Relaxed structures from a DFT study of anatase TiO2 with 1 Bi for Ti and 1 Ta for Ti in 8 formula units; lowest arrangement found, stress-free

They can include metastable forms, forms that only their symmetry keeps from distorting, and reference structures, such as a clean host or a free molecule. Many lattices were held, and may come from another functional. Learned potentials proposed many of the starting structures, and made any amorphous part.

A crystal, started in the anatase structure (1 Bi, 16 O, 1 Ta and 6 Ti atoms), loosely relaxed in PBEsol with the lattice free:
24
Lattice="3.7647 3.8583 -0.0008 3.7646 -3.8582 -0.0204 0.0272 -0.0249 -10.3508" pbc="T T T"
Ti 3.726 -0.058 -10.259
Ti 3.796 3.822 -10.25
O 3.858 -2.038 -9.981
O 3.614 1.819 -9.954
O 3.733 -0.109 -8.366
O 3.754 3.755 -8.356
O 5.608 1.81 -8.052
Ti 3.583 -2.034 -7.991
Ti 3.715 1.828 -8
O 1.878 1.818 -7.506
O 3.375 -2.02 -5.956
O 4.103 1.839 -5.965
Bi 1.857 1.81 -5.304
Ti 5.613 1.849 -4.928
O 1.849 -0.217 -4.36
O 5.614 0.012 -4.402
O 5.591 1.826 -2.843
O 1.828 1.811 -2.718
Ta 5.599 -0.155 -2.413
Ti 1.834 -0.13 -2.421
O 3.696 -0.099 -1.987
O 3.739 3.758 -1.974
O 1.841 -0.191 -0.39
O 5.602 0.02 -0.399

A crystal, started in the anatase structure (1 Bi, 16 O, 1 Ta and 6 Ti atoms), loosely relaxed in PBEsol with the lattice free:
24
Lattice="3.7791 3.8644 -0.002 3.7761 -3.8613 0.0396 -0.0466 0.0492 -10.2968" pbc="T T T"
O 3.725 -1.828 -10.156
O 3.76 2.052 -10.067
O 3.67 0.229 -8.55
O 7.437 -0.002 -8.49
Ti 3.738 2.042 -8.04
Bi 3.738 -1.818 -7.659
O 2.213 2.036 -6.976
O 5.283 2.014 -7.016
O 3.772 -1.873 -5.417
Ti 5.588 -1.829 -5
Ti 5.461 1.966 -5.005
O 3.742 1.955 -4.9
O 1.85 0.057 -4.613
O 5.655 0.059 -4.56
O 2.004 -1.873 -2.972
O 5.525 -1.852 -2.961
Ta 1.899 0.089 -2.637
Ti 5.68 0.097 -2.613
O 3.794 0.169 -2.197
O 3.762 3.808 -2.219
O 5.664 0.039 -0.606
O 1.877 0.062 -0.615
Ti 3.736 3.81 -0.159
Ti 3.785 -0.093 -0.141

A crystal, started in the anatase structure (1 Bi, 16 O, 1 Ta and 6 Ti atoms), relaxed in PBEsol with the lattice free:
24
Lattice="3.8466 3.7864 -0.005 3.8402 -3.78 -0.0185 0.0267 -0.0172 -10.3077" pbc="T T T"
Ti 0.092 0.018 -10.28
Ti 3.916 0.025 -10.291
O 3.783 -1.884 -9.944
O 3.978 1.899 -9.94
O 3.844 -3.771 -8.369
O 3.957 0.008 -8.364
Ti 3.799 -1.888 -7.943
Ti 3.776 1.891 -7.931
O 1.974 1.904 -7.608
O 1.987 -1.706 -7.514
O 3.772 -2.142 -6.003
O 4.029 1.662 -6.027
Ti 1.979 -1.895 -5.514
Bi 1.979 1.807 -5.181
O 1.973 -0.371 -4.489
O 5.801 0.345 -4.403
O 1.94 1.872 -2.88
O 1.935 -1.854 -2.352
Ta 5.79 0 -2.437
Ti 1.948 -0.088 -2.348
O 0.028 0.011 -1.998
O 3.865 0.013 -2.013
O 5.791 -0.094 -0.41
O 1.949 0.134 -0.401

A crystal, started in the anatase structure (1 Bi, 16 O, 1 Ta and 6 Ti atoms), relaxed in r2SCAN+rVV10 with the lattice free:
24
Lattice="3.8364 3.7812 -0.0025 3.8326 -3.7773 -0.0294 0.0379 -0.0353 -10.3247" pbc="T T T"
Ti 0.092 -0.001 -10.298
Ti 3.919 0.003 -10.314
O 3.77 -1.901 -9.964
O 3.999 1.879 -9.955
O 3.983 -0.013 -8.383
O 7.654 -0.008 -8.396
Ti 3.818 -1.912 -7.964
Ti 3.794 1.86 -7.945
O 1.979 1.858 -7.628
O 1.992 -1.685 -7.528
O 3.775 -2.184 -6.021
O 4.029 1.61 -6.038
Ti 1.984 -1.893 -5.536
Bi 1.984 1.802 -5.191
O 1.976 -0.366 -4.508
O 5.796 0.356 -4.403
O 1.933 1.873 -2.886
Ta 5.773 0.004 -2.456
Ti 1.94 -0.082 -2.351
O 1.912 -1.847 -2.342
O 3.854 -3.754 -2.03
O 3.853 0.007 -2.02
O 5.776 -0.113 -0.42
O 1.943 0.152 -0.403

A crystal, started in the anatase structure (1 Bi, 16 O, 1 Ta and 6 Ti atoms), relaxed in LDA with the lattice free:
24
Lattice="3.7897 3.7509 -0.0209 3.7911 -3.7522 -0.0109 0.0376 0.0151 -10.2619" pbc="T T T"
Ti 3.841 0.049 -10.252
Ti 3.864 -3.7 -10.245
O 3.73 -1.831 -9.881
O 3.947 1.921 -9.9
O 3.802 -3.699 -8.325
O 3.92 0.053 -8.335
Ti 3.838 -1.83 -7.902
Ti 3.814 1.919 -7.909
O 5.752 -1.795 -7.58
O 1.968 -1.601 -7.454
O 3.739 -2.174 -5.989
O 3.99 1.573 -6.015
Ti 1.968 -1.88 -5.494
Bi 1.972 1.791 -5.17
O 1.957 -0.374 -4.455
O 5.744 0.331 -4.393
O 1.923 1.85 -2.884
Ti 1.906 -0.072 -2.358
Ta 5.697 0.006 -2.443
O 5.601 1.915 -2.364
O 3.805 -3.685 -1.993
O 3.788 -0.041 -2.001
O 5.703 -0.102 -0.416
O 1.913 0.149 -0.404
